Relaxed structures from a DFT study of these cases:
- an O vacancy with added 2 F near the interface of amorphous HfO2 on amorphous InGaZnO4
- an O vacancy near the interface of amorphous HfO2 on amorphous InGaZnO4

They can include metastable forms and reference structures, such as a clean host or a free molecule. Learned potentials proposed many of the starting structures, and made any amorphous part.

A periodic cell (F2Ga20Hf40In20O159Zn20), relaxed in HSE06:
261
Lattice="11 0 0 0 11 0 0 0 26.3517" pbc="T T T"
O 7.882 1.068 0.061
O 6.042 8.417 0.114
In 1.711 9.318 0.24
O 4.349 5.721 0.436
O 5.182 0.093 0.478
Ga 0.844 4.329 0.718
O 3.422 8.281 0.67
In 9.554 2.124 0.902
O 10.375 5.602 0.873
Zn 5.224 2.026 1.01
O 0.194 7.968 1.127
O 7.659 9.787 1.518
Zn 6.966 7.483 1.582
O 7.179 5.419 1.673
In 4.841 9.565 1.808
In 1.882 1.038 1.908
In 9.7 9.538 1.867
O 0.744 10.291 1.861
O 0.752 2.836 1.987
O 1.83 5.368 1.978
Zn 7.266 0.599 2.059
O 3.639 2.152 2.207
Ga 8.992 5.508 2.219
In 3.621 6.612 2.191
O 8.774 7.446 2.301
O 6.598 2.419 2.386
Ga 0.645 6.769 2.469
O 9.233 3.669 2.63
O 9.249 0.883 2.668
O 5.343 7.747 2.77
O 3.211 10.446 2.816
Zn 2.948 3.787 2.89
Zn 6.187 4.22 2.9
O 1.98 7.824 3.126
O 5.858 10.841 3.397
O 4.5 4.904 3.463
O 10.457 5.927 3.629
Ga 1.647 9.621 3.565
Zn 4.244 0.934 3.706
Zn 8.158 2.45 3.837
In 0.102 3.85 3.786
O 10.287 9.293 3.926
O 1.229 0.607 4.094
O 7.652 5.981 4.498
In 9.103 7.597 4.507
In 10.205 0.369 4.596
O 1.993 4.01 4.576
In 5.783 7.171 4.722
Ga 6.848 10.368 4.842
O 3.679 6.845 4.966
O 7.271 8.633 4.978
O 6.796 3.254 5.051
O 8.195 0.642 5.242
O 10.212 2.632 5.181
O 3.761 1.695 5.405
O 2.083 9.453 5.423
In 3.627 4.841 5.54
Ga 7.269 4.817 5.87
In 2.034 0.613 6.08
Zn 5.462 2.135 6.073
Ga 3.012 8.041 6.138
O 6.008 0.081 6.331
O 5.643 5.608 6.287
O 9.92 7.513 6.443
O 10.974 10.749 6.504
O 4.751 8.499 6.724
Zn 0.383 8.811 6.735
Ga 10.635 3.056 6.926
Ga 7.783 0.959 7.089
O 8.368 4.883 7.342
O 0.105 4.77 7.354
O 1.81 7.468 7.382
Ga 9.79 6.086 7.548
Ga 4.912 10.157 7.487
O 1.002 1.916 7.594
O 3.287 4.503 7.556
O 6.502 2.204 7.727
Zn 5.581 6.982 7.69
O 3.18 10.766 7.72
O 9.22 2.158 7.766
Zn 1.744 5.642 8.08
O 8.508 10.619 8.123
In 10.43 0.422 8.467
O 7.218 7.276 8.63
In 7.769 3.49 8.9
O 0.652 9.612 8.863
O 5.814 10.404 9.039
Zn 2.119 2.314 9.066
Ga 4.256 4.548 9.207
O 4.525 6.479 9.215
In 7.615 9.157 9.236
O 10.365 6.66 9.269
Ga 2.43 10.057 9.266
Zn 5.584 1.394 9.457
O 3.974 2.671 9.512
O 6.109 4.502 9.846
O 2.415 5.468 10.041
Ga 10.968 8.314 10.006
O 3.665 8.957 10.039
O 2.157 0.525 10.309
O 9.231 3.972 10.304
O 7.249 2.016 10.367
O 10.125 0.993 10.496
In 6.351 6.558 10.505
Ga 3.219 7.163 10.512
O 9.353 9.022 10.518
Ga 9.691 5.688 10.724
O 1.322 2.908 10.782
O 1.436 7.893 11.051
O 6.548 8.752 11.062
Ga 4.997 9.82 11.117
O 5.08 0.658 11.276
In 8.281 0.589 11.432
O 8.223 6.444 11.412
In 3.438 1.85 11.547
Zn 0.741 0.333 11.613
Ga 1.82 4.51 11.569
In 10.399 2.917 11.653
O 4.58 6.705 11.832
Zn 6.758 3.167 11.909
O 3.554 3.929 11.946
O 0.032 5.123 11.868
In 8.622 8.283 12.42
O 0.275 9.82 12.616
O 4.381 9.421 12.825
Ga 4.462 5.191 12.863
Ga 1.073 8.218 12.947
O 7.751 1.897 13.012
O 8.283 10.311 12.978
O 10.84 1.52 13.096
O 6.02 4.311 13.163
O 2.657 0.994 13.264
O 10.423 7.33 13.306
O 2.055 6.601 13.382
O 1.401 3.866 13.516
Zn 5.637 8.289 13.613
O 7.338 7.665 13.872
Zn 10.151 10.676 13.891
F 9.849 4.111 13.992
Hf 0.302 5.598 14.044
Zn 3.333 10.307 14.133
Hf 1.427 2.09 14.425
Hf 7.374 0.963 14.749
O 4.259 5.5 14.68
O 1.915 8.781 14.682
O 5.694 2.294 15.211
O 7.74 4.847 15.182
Hf 3.03 7.086 15.238
Hf 5.87 4.342 15.337
Zn 8.235 6.847 15.313
O 4.691 8.263 15.388
O 8.938 10.824 15.426
O 0.631 0.225 15.482
O 8.454 2.244 15.822
O 1.583 5.67 15.767
O 10.084 6.015 15.768
O 5.997 10.806 15.779
O 2.836 2.555 15.86
O 0.133 2.704 15.953
O 3.287 10.751 16.028
Hf 9.27 4.082 16.186
F 6.201 6.302 16.242
Hf 10.029 1.05 16.58
Hf 4.517 1.278 16.558
Hf 1.424 9.712 16.648
O 7.716 8.278 16.723
Hf 5.862 9.027 16.833
O 2.435 7.805 17.118
O 10.827 8.261 17.093
O 5.53 4.196 17.384
Hf 0.604 6.414 17.41
Hf 1.758 3.31 17.477
O 10.913 4.365 17.592
O 8.325 4.673 17.848
O 10.449 10.589 17.917
O 5.839 1.455 18.084
O 5.157 7.516 18.114
Hf 9.1 8.822 18.15
O 9.387 2.055 18.271
O 3.46 2.267 18.275
Hf 6.635 6.018 18.281
O 2.256 10.252 18.345
O 2.096 5.159 18.52
O 5.075 9.979 18.53
O 7.961 10.434 18.617
O 1.034 1.965 18.681
O 8.084 7.23 19.105
Hf 3.539 8.523 19.067
Hf 5.185 3.182 19.176
Hf 9.818 3.873 19.28
O 10.576 6.097 19.278
Hf 9.612 0.536 19.654
Hf 2.533 0.833 19.697
O 1.644 7.773 19.68
Hf 6.284 0.258 19.78
O 5.71 5.253 19.792
O 9.964 8.78 20.022
O 6.817 2.514 20.202
O 4.527 1.264 20.397
O 8.537 4.849 20.442
Hf 1.375 5.779 20.355
O 0.426 0.168 20.62
O 2.952 9.931 20.638
O 0.411 4.048 20.701
O 4.203 7.603 20.728
O 9.636 2.306 20.757
O 4.09 3.795 20.822
Hf 9.236 6.758 20.837
O 8.101 0.191 20.968
Hf 0.757 9.116 21.056
O 2.23 1.961 21.41
O 5.97 9.911 21.461
Hf 4.62 5.682 21.642
Hf 7.564 3.573 21.747
O 0.143 7 21.735
Hf 0.347 2.263 21.875
O 7.884 7.814 21.862
O 2.506 5.901 21.994
Hf 4.108 2.322 22.332
O 6.474 5.194 22.305
Hf 4.16 9.209 22.279
Hf 7.878 9.767 22.404
O 2.048 8.674 22.609
O 10.057 9.529 22.582
O 8.91 5.556 22.814
O 4.022 0.218 22.856
O 6.162 2.447 22.885
O 5.071 7.383 23.119
O 4.124 4.276 23.235
O 8.727 2.857 23.253
Hf 1.509 6.942 23.444
O 0.559 0.827 23.451
O 0.403 3.403 23.522
Hf 7.232 6.703 23.55
O 8.496 0.096 24.027
O 7.244 8.753 24.119
O 3.234 2.102 24.308
Hf 9.664 4.423 24.336
Hf 10.385 10.406 24.376
O 3.945 9.265 24.512
O 6.109 0.311 24.58
Hf 7.312 1.987 24.56
O 0.075 6.017 24.587
O 2.937 6.343 24.7
Hf 4.113 0.238 24.878
O 5.883 5.852 24.903
O 0.603 8.626 24.9
Hf 1.179 2.057 24.996
Hf 3.966 4.356 25.195
O 8.502 6.347 25.215
Hf 4.569 7.421 25.317
O 8.193 3.619 25.56
O 5.525 3.085 25.759
Hf 7.272 10.024 25.784
O 10.794 0.785 25.927
O 10.707 3.322 25.93
Hf 10.148 7.272 25.86
O 9.295 9.239 25.896
O 2.224 3.688 26.006
O 2.369 0.371 26.125
Zn 6.808 4.792 26.242

A periodic cell (F2Ga20Hf40In20O159Zn20, charge +1, net moment 1 μB), relaxed in HSE06:
261
Lattice="11 0 0 0 11 0 0 0 26.3517" pbc="T T T"
O 7.904 1.067 0.048
O 6.06 8.392 0.116
In 1.719 9.294 0.266
O 4.376 5.698 0.429
O 5.199 0.07 0.467
Ga 0.839 4.323 0.71
O 3.438 8.258 0.66
O 10.353 5.58 0.848
In 9.571 2.112 0.92
Zn 5.221 2.013 1.006
O 0.193 7.944 1.131
O 7.663 9.791 1.512
Zn 6.96 7.463 1.599
O 7.178 5.406 1.681
In 4.842 9.554 1.812
In 1.871 1.026 1.906
In 9.695 9.514 1.877
O 0.733 10.278 1.863
O 0.739 2.823 1.974
O 1.825 5.361 1.968
Zn 7.266 0.596 2.059
O 3.631 2.139 2.193
Ga 8.994 5.501 2.215
In 3.63 6.589 2.185
O 8.772 7.441 2.301
O 6.599 2.412 2.364
Ga 0.656 6.764 2.485
O 9.233 3.662 2.63
O 9.244 0.88 2.68
O 5.337 7.739 2.776
O 3.201 10.435 2.803
Zn 2.947 3.771 2.892
Zn 6.19 4.207 2.928
O 1.991 7.826 3.118
O 5.849 10.837 3.391
O 4.489 4.896 3.46
O 10.454 5.92 3.623
Ga 1.64 9.617 3.575
Zn 4.225 0.918 3.7
Zn 8.157 2.441 3.833
In 0.096 3.838 3.784
O 10.281 9.284 3.935
O 1.218 0.598 4.098
O 7.636 5.993 4.5
In 9.091 7.593 4.516
In 10.193 0.362 4.604
O 1.984 4.004 4.571
In 5.763 7.183 4.74
Ga 6.835 10.37 4.842
O 6.777 3.273 5.008
O 3.658 6.839 4.97
O 7.261 8.636 4.982
O 8.178 0.647 5.247
O 10.211 2.631 5.191
O 3.737 1.689 5.389
O 2.066 9.45 5.43
In 3.612 4.838 5.542
Ga 7.251 4.822 5.86
Zn 5.438 2.143 6.032
In 2.013 0.622 6.095
Ga 2.983 8.031 6.142
O 5.981 0.076 6.326
O 5.624 5.604 6.289
O 9.898 7.518 6.459
O 10.953 10.748 6.516
O 4.728 8.484 6.725
Zn 0.364 8.813 6.746
Ga 10.625 3.062 6.936
Ga 7.747 0.968 7.088
O 8.34 4.899 7.341
O 0.07 4.776 7.402
O 1.782 7.471 7.394
Ga 4.876 10.149 7.472
O 0.982 1.92 7.618
O 3.271 4.516 7.561
Ga 9.761 6.101 7.576
O 6.463 2.232 7.677
Zn 5.53 6.96 7.704
O 3.148 10.758 7.725
O 9.19 2.175 7.764
Zn 1.724 5.639 8.084
O 8.464 10.639 8.146
In 10.398 0.436 8.467
O 7.173 7.269 8.645
In 7.742 3.5 8.859
O 0.619 9.634 8.902
O 5.766 10.396 9.032
Zn 2.013 2.312 9.172
Ga 4.209 4.533 9.226
O 4.482 6.463 9.241
In 7.564 9.154 9.228
O 10.271 6.689 9.315
Ga 2.403 10.071 9.285
Zn 5.521 1.39 9.414
O 3.915 2.663 9.533
O 6.077 4.496 9.882
Ga 10.913 8.343 10.041
O 3.626 8.95 10.048
O 2.357 5.45 10.058
O 2.194 0.546 10.349
O 7.183 1.998 10.258
O 10.087 1.001 10.485
O 9.002 4.02 10.46
In 6.317 6.563 10.515
Ga 3.162 7.155 10.519
O 9.294 9.078 10.554
O 1.084 2.894 10.814
Ga 9.604 5.721 10.779
O 1.391 7.89 11.06
O 6.511 8.754 11.08
Ga 4.958 9.813 11.12
O 5.138 0.636 11.3
In 8.219 0.583 11.287
Ga 1.697 4.452 11.548
O 8.161 6.516 11.494
Zn 0.705 0.444 11.579
In 3.518 1.834 11.586
In 10.142 2.921 11.848
Zn 6.909 3.333 11.757
O 3.461 3.909 11.927
O 10.952 5.166 11.912
O 4.548 6.72 11.851
In 8.567 8.379 12.453
O 0.284 9.869 12.572
O 8.125 2.123 12.796
Ga 4.421 5.156 12.802
O 4.316 9.404 12.819
Ga 1.07 8.273 12.948
O 8.117 10.466 12.961
O 6.013 4.317 13.078
O 10.903 1.512 13.154
O 2.73 1.058 13.321
O 10.395 7.421 13.344
O 2.029 6.669 13.407
O 1.365 3.932 13.539
Zn 5.575 8.212 13.52
Zn 10.263 10.708 13.904
F 9.8 4.162 14.015
Hf 0.288 5.666 14.04
O 7.329 7.832 13.974
Zn 3.395 10.372 14.159
Hf 1.453 2.148 14.425
Hf 7.477 0.963 14.511
O 4.245 5.485 14.618
O 1.957 8.827 14.712
O 5.765 2.206 14.861
Hf 5.822 4.261 15.232
O 7.662 4.934 15.246
Hf 3.043 7.085 15.23
Zn 8.262 6.855 15.28
O 4.764 8.197 15.39
O 8.995 10.821 15.352
O 0.687 0.258 15.515
O 8.47 2.254 15.7
O 6.164 10.85 15.7
O 1.581 5.716 15.772
O 10.072 6.028 15.769
O 2.82 2.582 15.885
O 0.124 2.722 15.956
O 3.42 10.796 16.058
Hf 9.255 4.091 16.154
Hf 10.024 1.067 16.549
Hf 4.647 1.44 16.456
F 5.853 5.959 16.588
Hf 1.492 9.746 16.622
Hf 5.937 9.108 16.701
O 7.68 8.07 16.838
O 5.227 3.511 17.047
O 2.491 7.81 17.141
O 10.868 8.287 17.099
Hf 0.615 6.428 17.421
Hf 1.746 3.299 17.502
O 10.889 4.39 17.573
O 8.29 4.706 17.826
O 10.456 10.623 17.905
O 5.759 1.229 18.113
O 9.343 2.086 18.227
O 5.236 7.713 18.169
Hf 9.16 8.843 18.187
Hf 6.878 6.123 18.343
O 2.294 10.265 18.348
O 3.37 2.23 18.354
O 2.079 5.16 18.528
O 5.194 9.807 18.557
O 7.993 10.436 18.617
O 0.942 2 18.733
Hf 5.16 3.078 19.12
Hf 3.452 8.532 19.083
O 8.147 7.329 19.248
Hf 9.843 3.872 19.274
O 10.565 6.105 19.291
O 5.698 5.155 19.516
Hf 9.645 0.564 19.629
Hf 2.505 0.851 19.711
O 1.613 7.773 19.69
Hf 6.349 0.236 19.86
O 10.021 8.853 20.018
O 6.832 2.439 20.152
O 4.537 1.236 20.41
O 8.499 4.847 20.382
Hf 1.38 5.787 20.369
O 0.443 0.196 20.638
O 2.958 9.919 20.641
O 9.624 2.328 20.747
O 0.382 4.077 20.722
O 4.189 7.555 20.7
O 4.155 3.777 20.797
Hf 9.282 6.699 20.923
O 8.159 0.178 20.982
Hf 0.748 9.146 21.108
O 2.235 2.001 21.42
O 6.009 9.893 21.476
Hf 4.614 5.65 21.611
Hf 7.581 3.52 21.709
O 0.166 7.001 21.76
Hf 0.345 2.268 21.888
O 7.943 7.808 21.892
O 2.513 5.875 22.001
O 6.493 5.196 22.193
Hf 4.123 2.306 22.327
Hf 4.174 9.185 22.289
Hf 7.922 9.754 22.43
O 2.083 8.656 22.622
O 10.109 9.517 22.596
O 8.924 5.522 22.771
O 4.029 0.197 22.853
O 6.183 2.439 22.851
O 5.088 7.355 23.095
O 8.735 2.846 23.245
O 4.146 4.267 23.214
O 0.566 0.826 23.451
O 0.417 3.402 23.526
Hf 7.223 6.684 23.53
Hf 1.532 6.93 23.467
O 8.52 0.07 24.031
O 7.236 8.735 24.117
O 3.255 2.096 24.306
Hf 9.665 4.416 24.344
Hf 10.408 10.4 24.409
O 3.987 9.243 24.5
O 6.123 0.312 24.571
Hf 7.316 1.991 24.568
O 0.086 6.005 24.584
O 2.962 6.32 24.701
Hf 4.125 0.221 24.879
O 5.891 5.817 24.877
O 0.621 8.609 24.911
Hf 1.194 2.05 24.997
Hf 3.974 4.338 25.181
O 8.517 6.332 25.164
Hf 4.595 7.402 25.321
O 8.184 3.63 25.546
O 5.534 3.061 25.742
Hf 7.275 10.015 25.786
O 10.817 0.773 25.937
O 10.703 3.304 25.919
Hf 10.15 7.258 25.857
O 9.3 9.222 25.894
O 2.224 3.686 25.997
O 2.382 0.347 26.117
Zn 6.79 4.777 26.259
